Relaxed crystal structures

PrNi2As2 (I4/mmm), relaxed in r2SCAN:
{"group": "I4/mmm", "cell": {"a": 4.096, "c": 10.028}, "sites": [["Pr", "2a", 0, 0, 0], ["Ni", "4d", 0, 0.5, 0.25], ["As", "4e", 0, 0, 0.3652]]}

PrNi2As2 (I4/mmm), relaxed in r2SCAN:
{"group": "I4/mmm", "cell": {"a": 4.178, "c": 28.774}, "sites": [["Pr", "2a", 0, 0, 0], ["Pr", "4e", 0, 0, 0.3329], ["Ni", "8g", 0, 0.5, 0.085], ["Ni", "4e", 0, 0, 0.2109], ["As", "4e", 0, 0, 0.4534], ["As", "4e", 0, 0, 0.1274], ["As", "4d", 0, 0.5, 0.25]]}

PrNi4Sn2 (I4/mcm), relaxed in r2SCAN:
{"group": "I4/mcm", "cell": {"a": 7.676, "c": 7.861}, "sites": [["Pr", "4a", 0, 0, 0.25], ["Ni", "16l", 0.1347, 0.6347, 0.3376], ["Sn", "8h", 0.1621, 0.6621, 0]]}
